Relaxed structures from a DFT study of the reaction N-H* + SiH2Cl2 → N-SiH2Cl* + HCl (first ligand exchange) on AlN(10-10), with one NH2 on each top Al and one H on each top N

They can include metastable forms and reference structures, such as a clean host or a free molecule. Learned potentials proposed many of the starting structures, and made any amorphous part.

A slab (Al48Cl2H38N60Si), relaxed in r2SCAN+rVV10 with the first 72 atoms held:
149
Lattice="10.556 0 0 -4.6852 8.7729 0 0 0 30" pbc="T T F"
H 1.182 0.505 6
H 3.919 1.971 6
H 6.657 3.428 6
H -1.161 4.895 6
H 1.577 6.352 6
H 4.315 7.818 6
H 2.739 0.37 6.476
H 5.476 1.83 6.475
H 8.215 3.294 6.476
H 0.396 4.754 6.475
H 3.135 6.218 6.476
H 5.872 7.679 6.476
N 1.778 0.233 6.77
N 4.515 1.695 6.77
N 7.253 3.156 6.771
N -0.566 4.62 6.77
N 2.173 6.081 6.771
N 4.91 7.544 6.77
H 8.093 1.277 7.665
H 0.274 2.738 7.665
H 3.012 4.201 7.665
H 5.75 5.662 7.665
H -2.068 7.125 7.665
H 0.67 8.586 7.665
Al 1.391 0.721 8.49
Al 4.128 2.183 8.49
Al 6.866 3.645 8.49
Al -0.952 5.107 8.49
Al 1.786 6.569 8.49
Al 4.524 8.031 8.49
N 8.298 0.921 8.607
N 0.48 2.384 8.607
N 3.218 3.846 8.607
N 5.956 5.308 8.607
N -1.863 6.77 8.607
N 0.875 8.232 8.607
N 3.023 0.95 9.423
N 5.761 2.412 9.423
N -2.057 3.875 9.423
N 0.681 5.337 9.423
N 3.418 6.799 9.423
N -4.4 8.261 9.423
Al 6.633 0.752 9.457
Al 9.371 2.214 9.457
Al 1.553 3.676 9.457
Al 4.29 5.138 9.457
Al 7.028 6.6 9.457
Al -0.79 8.062 9.457
Al 0.003 0.001 11.213
N 6.924 0.212 11.232
Al 2.741 1.463 11.213
N -0.894 1.674 11.232
Al 5.479 2.925 11.213
N 1.843 3.136 11.232
Al -2.339 4.387 11.213
N 4.581 4.598 11.232
Al 0.398 5.849 11.213
N -3.237 6.06 11.232
Al 3.136 7.311 11.213
N -0.499 7.522 11.232
Al 5.278 0.001 12.131
N 1.648 0.213 12.116
Al 8.016 1.463 12.131
N 4.386 1.676 12.116
Al 0.198 2.925 12.131
N 7.124 3.138 12.116
Al 2.936 4.387 12.131
N -0.694 4.6 12.116
Al 5.673 5.849 12.131
N 2.043 6.062 12.116
Al -2.145 7.311 12.131
N 4.781 7.524 12.116
Al 1.368 0.731 13.901
N 8.291 0.941 13.92
Al 4.11 2.196 13.9
N 0.475 2.409 13.919
Al 6.845 3.656 13.902
N 3.216 3.874 13.919
Al -0.968 5.119 13.914
N 5.956 5.331 13.921
Al 1.762 6.577 13.915
N -1.865 6.79 13.922
Al 4.499 8.04 13.901
N 0.873 8.252 13.922
Al 6.648 0.727 14.825
N 3.023 0.934 14.781
Al 9.381 2.195 14.816
N 5.758 2.402 14.799
Al 1.563 3.672 14.817
N 8.485 3.869 14.803
Al 4.311 5.125 14.823
N 0.666 5.344 14.836
Al -3.506 6.576 14.826
N 3.409 6.796 14.809
Al -0.768 8.033 14.82
N 6.147 8.243 14.79
Al 2.724 1.501 16.535
Al 10.524 0.017 16.553
N 6.91 0.208 16.632
N 9.649 1.664 16.596
Al 5.466 2.952 16.567
N 1.857 3.147 16.586
Al 8.206 4.396 16.582
N 4.617 4.614 16.604
N -3.205 6.071 16.637
Al 3.127 7.325 16.592
N -0.498 7.527 16.632
Al 0.386 5.853 16.655
N 1.633 0.23 17.363
N 4.381 1.665 17.401
N 7.121 3.112 17.431
N -0.699 4.522 17.421
N 2.089 6.025 17.44
N 4.793 7.501 17.432
Al 5.265 0.013 17.523
Al 8.034 1.445 17.55
Al 0.23 2.873 17.525
Al 2.982 4.349 17.53
Al -2.151 7.364 17.516
Al 5.709 5.844 17.57
H 1.379 0.615 18.287
H 4.125 2.08 18.317
H 6.952 3.424 18.391
H -0.855 4.734 18.417
H 1.99 6.249 18.439
H 4.584 7.856 18.375
H 0.157 6.166 18.932
N 0.63 2.303 19.215
N 3.398 3.743 19.207
N 8.341 0.936 19.266
N 6.059 5.513 19.318
N -1.883 7.394 19.412
N 0.661 8.474 19.413
H 1.585 2.492 19.508
H 4.327 4.043 19.498
H 9.296 1.024 19.6
H 6.873 5.089 19.747
H -2.11 8.331 19.747
H 1.633 8.366 19.716
H 5.017 0.521 19.923
H -2.59 6.804 19.854
H 7.752 1.209 20.042
H 0.043 2.643 19.97
H 2.786 4.042 19.962
H 5.435 5.802 20.06
Si -0.19 6.862 20.183
Cl -1.279 4.851 20.753
Cl 1.878 6.219 20.935
H -0.495 7.463 21.499

A slab (Al48Cl2H38N60Si), relaxed in r2SCAN+rVV10 with the first 72 atoms held:
149
Lattice="10.556 0 0 -4.6852 8.7729 0 0 0 30" pbc="T T F"
H 1.182 0.505 6
H 3.919 1.971 6
H 6.657 3.428 6
H -1.161 4.895 6
H 1.577 6.352 6
H 4.315 7.818 6
H 2.739 0.37 6.476
H 5.476 1.83 6.475
H 8.215 3.294 6.476
H 0.396 4.754 6.475
H 3.135 6.218 6.476
H 5.872 7.679 6.476
N 1.778 0.233 6.77
N 4.515 1.695 6.77
N 7.253 3.156 6.771
N -0.566 4.62 6.77
N 2.173 6.081 6.771
N 4.91 7.544 6.77
H 8.093 1.277 7.665
H 0.274 2.738 7.665
H 3.012 4.201 7.665
H 5.75 5.662 7.665
H -2.068 7.125 7.665
H 0.67 8.586 7.665
Al 1.391 0.721 8.49
Al 4.128 2.183 8.49
Al 6.866 3.645 8.49
Al -0.952 5.107 8.49
Al 1.786 6.569 8.49
Al 4.524 8.031 8.49
N 8.298 0.921 8.607
N 0.48 2.384 8.607
N 3.218 3.846 8.607
N 5.956 5.308 8.607
N -1.863 6.77 8.607
N 0.875 8.232 8.607
N 3.023 0.95 9.423
N 5.761 2.412 9.423
N -2.057 3.875 9.423
N 0.681 5.337 9.423
N 3.418 6.799 9.423
N -4.4 8.261 9.423
Al 6.633 0.752 9.457
Al 9.371 2.214 9.457
Al 1.553 3.676 9.457
Al 4.29 5.138 9.457
Al 7.028 6.6 9.457
Al -0.79 8.062 9.457
Al 0.003 0.001 11.213
N 6.924 0.212 11.232
Al 2.741 1.463 11.213
N -0.894 1.674 11.232
Al 5.479 2.925 11.213
N 1.843 3.136 11.232
Al -2.339 4.387 11.213
N 4.581 4.598 11.232
Al 0.398 5.849 11.213
N -3.237 6.06 11.232
Al 3.136 7.311 11.213
N -0.499 7.522 11.232
Al 5.278 0.001 12.131
N 1.648 0.213 12.116
Al 8.016 1.463 12.131
N 4.386 1.676 12.116
Al 0.198 2.925 12.131
N 7.124 3.138 12.116
Al 2.936 4.387 12.131
N -0.694 4.6 12.116
Al 5.673 5.849 12.131
N 2.043 6.062 12.116
Al -2.145 7.311 12.131
N 4.781 7.524 12.116
Al 1.367 0.732 13.904
N 8.292 0.942 13.922
Al 4.111 2.196 13.904
N 0.473 2.404 13.919
Al 6.847 3.655 13.908
N 3.214 3.869 13.919
Al -0.973 5.115 13.905
N 5.952 5.33 13.918
Al 1.769 6.581 13.905
N -1.868 6.79 13.918
Al 4.503 8.043 13.909
N 0.873 8.254 13.919
Al 6.649 0.73 14.828
N 3.018 0.939 14.798
Al 9.384 2.191 14.827
N 5.756 2.404 14.805
Al 1.566 3.655 14.816
N -2.062 3.87 14.811
Al 4.306 5.122 14.823
N 0.675 5.33 14.799
Al 7.041 6.578 14.819
N 3.408 6.796 14.813
Al -0.773 8.04 14.804
N -4.403 8.254 14.809
Al 10.536 0.02 16.588
N 6.906 0.206 16.628
Al 2.723 1.497 16.564
N 9.653 1.667 16.612
Al 5.468 2.954 16.582
N 1.838 3.135 16.599
Al 8.201 4.399 16.593
N 4.588 4.607 16.604
Al 0.398 5.855 16.575
N -3.23 6.065 16.612
Al 3.131 7.333 16.599
N -0.493 7.513 16.6
N 1.663 0.198 17.421
N 4.383 1.665 17.415
N 7.133 3.107 17.429
N -0.683 4.583 17.425
N 2.055 6.043 17.428
N 4.802 7.498 17.436
Al 0.203 2.894 17.547
Al 2.951 4.358 17.536
Al -2.128 7.305 17.478
Al 0.567 8.771 17.501
Al 8.022 1.435 17.572
Al 5.684 5.827 17.559
H 1.589 0.506 18.396
H 4.186 2.035 18.358
H 6.963 3.499 18.367
H -0.732 4.851 18.413
H 1.853 6.217 18.419
H 4.57 7.898 18.364
N 3.268 3.835 19.244
N 5.998 5.212 19.244
N 8.33 0.809 19.252
N 0.276 2.52 19.309
N -1.936 6.973 19.338
N 0.604 8.432 19.37
H 2.59 3.191 19.635
H 5.334 4.519 19.575
H -2.025 5.983 19.564
H 9.093 1.324 19.691
H 1.454 7.95 19.658
H 5.362 0.576 19.813
H 0.75 1.76 19.778
H -2.772 7.378 19.763
H 7.624 0.663 19.957
H 0.254 3.292 19.964
H 3.394 4.545 19.956
H 6.24 5.784 20.041
Cl 0.524 5.689 20.421
Cl 2.855 0.781 20.665
Si -0.664 7.612 20.748
H -1.604 6.96 21.711
H 0.327 8.147 21.73

A slab (Al48Cl2H38N60Si), relaxed in r2SCAN+rVV10 with the first 72 atoms held:
149
Lattice="10.556 0 0 -4.6852 8.7729 0 0 0 30" pbc="T T F"
H 1.182 0.505 6
H 3.919 1.971 6
H 6.657 3.428 6
H -1.161 4.895 6
H 1.577 6.352 6
H 4.315 7.818 6
H 2.739 0.37 6.476
H 5.476 1.83 6.475
H 8.215 3.294 6.476
H 0.396 4.754 6.475
H 3.135 6.218 6.476
H 5.872 7.679 6.476
N 1.778 0.233 6.77
N 4.515 1.695 6.77
N 7.253 3.156 6.771
N -0.566 4.62 6.77
N 2.173 6.081 6.771
N 4.91 7.544 6.77
H 8.093 1.277 7.665
H 0.274 2.738 7.665
H 3.012 4.201 7.665
H 5.75 5.662 7.665
H -2.068 7.125 7.665
H 0.67 8.586 7.665
Al 1.391 0.721 8.49
Al 4.128 2.183 8.49
Al 6.866 3.645 8.49
Al -0.952 5.107 8.49
Al 1.786 6.569 8.49
Al 4.524 8.031 8.49
N 8.298 0.921 8.607
N 0.48 2.384 8.607
N 3.218 3.846 8.607
N 5.956 5.308 8.607
N -1.863 6.77 8.607
N 0.875 8.232 8.607
N 3.023 0.95 9.423
N 5.761 2.412 9.423
N -2.057 3.875 9.423
N 0.681 5.337 9.423
N 3.418 6.799 9.423
N -4.4 8.261 9.423
Al 6.633 0.752 9.457
Al 9.371 2.214 9.457
Al 1.553 3.676 9.457
Al 4.29 5.138 9.457
Al 7.028 6.6 9.457
Al -0.79 8.062 9.457
Al 0.003 0.001 11.213
N 6.924 0.212 11.232
Al 2.741 1.463 11.213
N -0.894 1.674 11.232
Al 5.479 2.925 11.213
N 1.843 3.136 11.232
Al -2.339 4.387 11.213
N 4.581 4.598 11.232
Al 0.398 5.849 11.213
N -3.237 6.06 11.232
Al 3.136 7.311 11.213
N -0.499 7.522 11.232
Al 5.278 0.001 12.131
N 1.648 0.213 12.116
Al 8.016 1.463 12.131
N 4.386 1.676 12.116
Al 0.198 2.925 12.131
N 7.124 3.138 12.116
Al 2.936 4.387 12.131
N -0.694 4.6 12.116
Al 5.673 5.849 12.131
N 2.043 6.062 12.116
Al -2.145 7.311 12.131
N 4.781 7.524 12.116
Al 1.367 0.73 13.907
N 8.295 0.943 13.916
Al 4.109 2.197 13.902
N 0.473 2.405 13.921
Al 6.849 3.66 13.907
N 3.216 3.871 13.918
Al -0.975 5.117 13.907
N 5.957 5.333 13.924
Al 1.767 6.579 13.907
N -1.87 6.79 13.92
Al 4.503 8.041 13.905
N 0.871 8.252 13.919
Al 6.652 0.731 14.811
N 3.022 0.941 14.795
Al 9.38 2.196 14.825
N 5.757 2.403 14.796
Al 1.568 3.659 14.819
N -2.066 3.875 14.818
Al 4.31 5.122 14.823
N 0.671 5.332 14.803
Al -3.508 6.577 14.838
N 3.411 6.794 14.81
Al -0.778 8.037 14.809
N 6.145 8.246 14.803
Al 10.533 0.022 16.574
N 6.922 0.209 16.605
Al 2.719 1.499 16.563
N 9.643 1.667 16.606
Al 5.476 2.958 16.566
N 1.852 3.146 16.6
Al -2.346 4.406 16.61
N 4.606 4.609 16.604
Al 0.383 5.844 16.585
N -3.209 6.078 16.648
Al 3.124 7.326 16.591
N -0.503 7.513 16.61
N 1.643 0.214 17.388
N 4.402 1.658 17.404
N 7.127 3.11 17.428
N -0.681 4.562 17.44
N 2.048 6.04 17.413
N 4.788 7.498 17.439
Al 0.219 2.88 17.542
Al 2.971 4.373 17.541
Al -2.139 7.358 17.535
Al 0.596 8.761 17.458
Al 8.022 1.448 17.559
Al 5.703 5.823 17.579
H 1.398 0.636 18.309
H 4.232 1.981 18.363
H 6.902 3.472 18.366
H -0.686 4.823 18.44
H 1.899 6.208 18.413
H 4.615 7.784 18.405
N 0.534 2.197 19.201
N 8.099 0.964 19.313
N 3.258 4.094 19.285
N 6.122 5.399 19.282
N 0.659 8.311 19.32
N -1.813 7.356 19.426
H 0.714 7.286 19.531
H 1.311 2.651 19.673
H 7.029 5.354 19.721
H 1.529 8.721 19.687
H 8.939 0.632 19.768
H 2.939 1.039 19.756
H 3.952 3.537 19.766
H -1.336 6.516 19.798
H -0.239 2.233 19.854
H -2.725 7.377 19.885
H 7.599 1.522 19.999
H 2.571 4.409 19.962
H 5.412 5.138 19.952
Si 3.907 0.07 20.289
Cl 0.417 5.414 20.359
Cl 5.161 1.864 21.01
H -0.916 8.279 21.637

A slab (Al48Cl2H38N60Si), relaxed in r2SCAN+rVV10 with the first 72 atoms held:
149
Lattice="10.556 0 0 -4.6852 8.7729 0 0 0 30" pbc="T T F"
H 1.182 0.505 6
H 3.92 1.971 6
H 6.657 3.428 6
H -1.161 4.895 6
H 1.577 6.352 6
H 4.315 7.818 6
H 2.739 0.37 6.476
H 5.476 1.83 6.475
H 8.215 3.294 6.476
H 0.396 4.754 6.476
H 3.135 6.218 6.476
H 5.872 7.679 6.476
N 1.778 0.233 6.77
N 4.515 1.695 6.77
N 7.253 3.156 6.77
N -0.566 4.62 6.77
N 2.173 6.081 6.771
N 4.91 7.544 6.77
H 8.093 1.277 7.665
H 0.274 2.738 7.665
H 3.012 4.201 7.665
H 5.75 5.662 7.665
H -2.068 7.125 7.665
H 0.67 8.586 7.665
Al 1.391 0.721 8.49
Al 4.128 2.183 8.49
Al 6.866 3.645 8.49
Al -0.952 5.107 8.49
Al 1.786 6.569 8.49
Al 4.524 8.031 8.49
N 8.298 0.921 8.608
N 0.48 2.384 8.607
N 3.218 3.846 8.607
N 5.956 5.308 8.607
N -1.863 6.77 8.607
N 0.875 8.232 8.607
N 3.023 0.95 9.423
N 5.761 2.412 9.423
N -2.057 3.875 9.423
N 0.681 5.337 9.423
N 3.418 6.799 9.423
N -4.4 8.261 9.423
Al 6.633 0.752 9.457
Al 9.371 2.214 9.457
Al 1.553 3.676 9.457
Al 4.29 5.138 9.457
Al 7.028 6.6 9.457
Al -0.79 8.062 9.457
Al 0.003 0.001 11.213
N 6.924 0.212 11.232
Al 2.741 1.463 11.213
N -0.894 1.674 11.232
Al 5.479 2.925 11.213
N 1.844 3.136 11.232
Al -2.339 4.387 11.213
N 4.581 4.598 11.232
Al 0.398 5.849 11.213
N -3.237 6.06 11.232
Al 3.136 7.311 11.213
N -0.499 7.522 11.232
Al 5.278 0.001 12.131
N 1.648 0.214 12.116
Al 8.016 1.463 12.131
N 4.386 1.676 12.116
Al 0.198 2.925 12.131
N 7.124 3.138 12.116
Al 2.936 4.387 12.131
N -0.694 4.6 12.116
Al 5.673 5.849 12.131
N 2.043 6.062 12.116
Al -2.145 7.311 12.131
N 4.781 7.524 12.116
Al 1.369 0.731 13.905
N 8.295 0.945 13.919
Al 4.107 2.194 13.905
N 0.477 2.406 13.919
Al 6.845 3.657 13.905
N 3.215 3.869 13.92
Al -0.973 5.119 13.905
N 5.952 5.332 13.921
Al 1.764 6.581 13.907
N -1.866 6.793 13.92
Al 4.502 8.043 13.906
N 0.872 8.255 13.921
Al 6.651 0.732 14.823
N 3.014 0.941 14.801
Al -1.168 2.195 14.82
N 5.754 2.406 14.801
Al 1.569 3.656 14.822
N -2.065 3.868 14.805
Al 4.307 5.12 14.823
N 0.672 5.329 14.805
Al -3.511 6.581 14.824
N 3.409 6.793 14.808
Al -0.773 8.041 14.823
N 6.147 8.253 14.805
Al 10.543 0.022 16.579
N 6.933 0.22 16.615
Al 2.722 1.484 16.575
N -0.888 1.681 16.608
Al 5.46 2.949 16.574
N 1.848 3.143 16.611
Al -2.356 4.41 16.58
N 4.588 4.611 16.613
Al 0.382 5.863 16.581
N -3.227 6.071 16.614
Al 3.117 7.331 16.584
N -0.488 7.524 16.613
N 1.652 0.191 17.425
N 4.389 1.654 17.412
N 7.123 3.119 17.423
N -0.691 4.573 17.434
N 2.046 6.035 17.433
N 4.783 7.507 17.435
Al 8.036 1.462 17.54
Al 0.218 2.909 17.546
Al 2.957 4.368 17.549
Al 5.696 5.839 17.548
Al -2.121 7.304 17.548
Al 0.608 8.766 17.535
H 1.446 0.544 18.368
H 4.178 2.017 18.351
H 6.913 3.483 18.362
H -0.894 4.927 18.377
H 1.839 6.398 18.372
H 4.59 7.842 18.385
N 3.373 3.832 19.246
N 8.39 1.019 19.286
N 0.596 2.393 19.26
N 6.092 5.35 19.261
N -1.736 6.831 19.268
N 1.01 8.333 19.276
H 9.371 1.072 19.549
H 1.917 8.716 19.536
H 1.559 2.5 19.559
H 4.324 3.991 19.56
H 7.053 5.492 19.555
H -0.778 6.903 19.589
H 7.872 1.464 20.034
H 0.013 2.687 20.032
H 2.758 3.981 20.034
H 3.272 6.742 19.953
H -2.334 7.083 20.044
H 0.35 8.599 19.998
H 5.5 5.559 20.054
Si 2.676 6.759 21.291
Cl 1.033 5.529 21.375
H 2.323 8.078 21.834
Cl 4.109 5.954 22.534

A slab (Al48ClH37N60Si), relaxed in r2SCAN+rVV10 with the first 72 atoms held:
147
Lattice="10.556 0 0 -4.6852 8.7729 0 0 0 30" pbc="T T F"
H 1.182 0.505 6
H 3.919 1.971 6
H 6.657 3.428 6
H -1.161 4.895 6
H 1.577 6.352 6
H 4.315 7.818 6
H 2.739 0.37 6.476
H 5.476 1.83 6.475
H 8.215 3.294 6.476
H 0.396 4.754 6.475
H 3.135 6.218 6.476
H 5.872 7.679 6.476
N 1.778 0.233 6.77
N 4.515 1.695 6.77
N 7.253 3.156 6.771
N -0.566 4.62 6.77
N 2.173 6.081 6.771
N 4.91 7.544 6.77
H 8.093 1.277 7.665
H 0.274 2.738 7.665
H 3.012 4.201 7.665
H 5.75 5.662 7.665
H -2.068 7.125 7.665
H 0.67 8.586 7.665
Al 1.391 0.721 8.49
Al 4.128 2.183 8.49
Al 6.866 3.645 8.49
Al -0.952 5.107 8.49
Al 1.786 6.569 8.49
Al 4.524 8.031 8.49
N 8.298 0.921 8.607
N 0.48 2.384 8.607
N 3.218 3.846 8.607
N 5.956 5.308 8.607
N -1.863 6.77 8.607
N 0.875 8.232 8.607
N 3.023 0.95 9.423
N 5.761 2.412 9.423
N -2.057 3.875 9.423
N 0.681 5.337 9.423
N 3.418 6.799 9.423
N -4.4 8.261 9.423
Al 6.633 0.752 9.457
Al 9.371 2.214 9.457
Al 1.553 3.676 9.457
Al 4.29 5.138 9.457
Al 7.028 6.6 9.457
Al -0.79 8.062 9.457
Al 0.003 0.001 11.213
N 6.924 0.212 11.232
Al 2.741 1.463 11.213
N -0.894 1.674 11.232
Al 5.479 2.925 11.213
N 1.843 3.136 11.232
Al -2.339 4.387 11.213
N 4.581 4.598 11.232
Al 0.398 5.849 11.213
N -3.237 6.06 11.232
Al 3.136 7.311 11.213
N -0.499 7.522 11.232
Al 5.278 0.001 12.131
N 1.648 0.213 12.116
Al 8.016 1.463 12.131
N 4.386 1.676 12.116
Al 0.198 2.925 12.131
N 7.124 3.138 12.116
Al 2.936 4.387 12.131
N -0.694 4.6 12.116
Al 5.673 5.849 12.131
N 2.043 6.062 12.116
Al -2.145 7.311 12.131
N 4.781 7.524 12.116
Al 1.37 0.733 13.907
N 8.295 0.943 13.918
Al 4.105 2.194 13.904
N 0.473 2.405 13.921
Al 6.849 3.657 13.905
N 3.208 3.867 13.92
Al -0.971 5.12 13.905
N 5.953 5.331 13.919
Al 1.767 6.58 13.907
N -1.865 6.794 13.921
Al 4.506 8.044 13.906
N 0.868 8.251 13.917
Al 6.648 0.726 14.809
N 3.016 0.943 14.808
Al 9.384 2.19 14.828
N 5.756 2.401 14.794
Al 1.561 3.654 14.827
N -2.058 3.868 14.801
Al 4.304 5.118 14.816
N 0.673 5.334 14.81
Al -3.512 6.583 14.823
N 3.414 6.794 14.805
Al -0.774 8.042 14.825
N -4.406 8.258 14.809
Al 10.544 0.017 16.59
N 6.919 0.199 16.596
Al 2.723 1.489 16.582
N 9.642 1.661 16.622
Al 5.461 2.952 16.563
N 1.822 3.129 16.616
Al -2.346 4.421 16.574
N 4.572 4.594 16.598
Al 0.383 5.868 16.587
N -3.228 6.071 16.607
Al 3.141 7.326 16.586
N -0.491 7.534 16.627
N 1.66 0.201 17.438
N 4.401 1.657 17.427
N 7.128 3.14 17.386
N -0.682 4.582 17.439
N 2.053 6.036 17.417
N 4.808 7.491 17.433
Al 5.298 0.004 17.513
Al 7.982 1.454 17.528
Al 2.944 4.35 17.536
Al 5.69 5.805 17.545
Al 0.18 2.89 17.567
Al -2.138 7.294 17.553
H 4.195 2.09 18.344
H 1.498 0.525 18.396
H 6.987 3.451 18.353
H -0.865 4.947 18.383
H 1.958 6.301 18.4
H 4.696 7.779 18.415
N 3.168 3.73 19.234
N 7.902 1.037 19.288
N 0.322 2.393 19.307
N 5.95 5.277 19.264
N -1.836 6.78 19.282
N 0.91 8.43 19.383
H 2.404 3.165 19.597
H 5.491 4.442 19.603
H -2.509 6.084 19.603
H 0.094 1.488 19.706
H 2.934 7.026 19.717
H 0.396 7.594 19.673
H 8.642 1.517 19.793
H 5.136 0.417 19.887
H 3.501 4.331 19.976
H 5.858 5.98 19.993
H -1.818 7.48 20.015
H 0.317 3.057 20.068
Si 2.752 8.43 20.173
Cl 5.031 8.179 20.947
H 2.271 8.568 21.561

A slab (Al48ClH37N60Si), relaxed in r2SCAN+rVV10 with the first 72 atoms held:
147
Lattice="10.556 0 0 -4.6852 8.7729 0 0 0 30" pbc="T T F"
H 1.182 0.505 6
H 3.919 1.971 6
H 6.657 3.428 6
H -1.161 4.895 6
H 1.577 6.352 6
H 4.315 7.818 6
H 2.739 0.37 6.476
H 5.476 1.83 6.475
H 8.215 3.294 6.476
H 0.396 4.754 6.475
H 3.135 6.218 6.476
H 5.872 7.679 6.476
N 1.778 0.233 6.77
N 4.515 1.695 6.77
N 7.253 3.156 6.771
N -0.566 4.62 6.77
N 2.173 6.081 6.771
N 4.91 7.544 6.77
H 8.093 1.277 7.665
H 0.274 2.738 7.665
H 3.012 4.201 7.665
H 5.75 5.662 7.665
H -2.068 7.125 7.665
H 0.67 8.586 7.665
Al 1.391 0.721 8.49
Al 4.128 2.183 8.49
Al 6.866 3.645 8.49
Al -0.952 5.107 8.49
Al 1.786 6.569 8.49
Al 4.524 8.031 8.49
N 8.298 0.921 8.607
N 0.48 2.384 8.607
N 3.218 3.846 8.607
N 5.956 5.308 8.607
N -1.863 6.77 8.607
N 0.875 8.232 8.607
N 3.023 0.95 9.423
N 5.761 2.412 9.423
N -2.057 3.875 9.423
N 0.681 5.337 9.423
N 3.418 6.799 9.423
N -4.4 8.261 9.423
Al 6.633 0.752 9.457
Al 9.371 2.214 9.457
Al 1.553 3.676 9.457
Al 4.29 5.138 9.457
Al 7.028 6.6 9.457
Al -0.79 8.062 9.457
Al 0.003 0.001 11.213
N 6.924 0.212 11.232
Al 2.741 1.463 11.213
N -0.894 1.674 11.232
Al 5.479 2.925 11.213
N 1.843 3.136 11.232
Al -2.339 4.387 11.213
N 4.581 4.598 11.232
Al 0.398 5.849 11.213
N -3.237 6.06 11.232
Al 3.136 7.311 11.213
N -0.499 7.522 11.232
Al 5.278 0.001 12.131
N 1.648 0.213 12.116
Al 8.016 1.463 12.131
N 4.386 1.676 12.116
Al 0.198 2.925 12.131
N 7.124 3.138 12.116
Al 2.936 4.387 12.131
N -0.694 4.6 12.116
Al 5.673 5.849 12.131
N 2.043 6.062 12.116
Al -2.145 7.311 12.131
N 4.781 7.524 12.116
Al 1.368 0.731 13.906
N 8.296 0.943 13.919
Al 4.106 2.194 13.904
N 0.474 2.406 13.922
Al 6.847 3.659 13.903
N 3.211 3.869 13.919
Al -0.973 5.118 13.907
N 5.956 5.334 13.92
Al 1.764 6.581 13.906
N -1.863 6.794 13.923
Al 4.504 8.042 13.906
N 0.868 8.252 13.918
Al 6.647 0.73 14.809
N 3.015 0.939 14.802
Al 9.384 2.19 14.829
N 5.756 2.404 14.793
Al 1.566 3.657 14.822
N -2.062 3.867 14.806
Al 4.307 5.121 14.816
N 0.671 5.333 14.814
Al -3.508 6.584 14.828
N 3.409 6.793 14.803
Al -0.772 8.04 14.827
N -4.408 8.256 14.808
Al 10.54 0.017 16.59
N 6.914 0.206 16.594
Al 2.714 1.484 16.572
N 9.65 1.675 16.625
Al 5.466 2.957 16.562
N 1.84 3.141 16.61
Al 8.196 4.405 16.58
N 4.59 4.606 16.596
Al 0.386 5.871 16.59
N -3.211 6.07 16.616
Al 3.128 7.328 16.582
N -0.48 7.534 16.635
N 1.653 0.192 17.432
N 4.384 1.674 17.402
N 7.127 3.113 17.421
N -0.693 4.579 17.432
N 2.048 6.035 17.431
N 4.797 7.483 17.418
Al 5.292 0.028 17.517
Al 8.002 1.432 17.544
Al 0.214 2.899 17.545
Al 2.964 4.361 17.536
Al 5.704 5.823 17.545
Al -2.123 7.309 17.568
H 4.146 2.064 18.327
H 1.433 0.566 18.367
H 6.9 3.454 18.366
H -0.847 4.84 18.406
H 1.979 6.325 18.413
H 4.654 7.804 18.384
N 3.356 3.831 19.237
N 8.175 0.865 19.259
N 0.558 2.436 19.259
N 6.047 5.284 19.253
N -1.761 7.085 19.344
N 0.975 8.689 19.396
H 4.301 4.052 19.545
H 9.11 1.018 19.623
H 1.497 2.518 19.628
H 6.991 5.505 19.555
H 5.35 0.813 19.773
H -1.302 6.311 19.803
H 0.299 8.033 19.799
H 2.688 6.991 19.864
H -0.084 2.389 20.036
H 2.742 4.051 20.01
H 5.462 5.695 19.977
H -2.427 7.458 20.013
Si 2.758 8.435 20.248
Cl 4.833 7.905 21.185
H 2.212 8.757 21.583
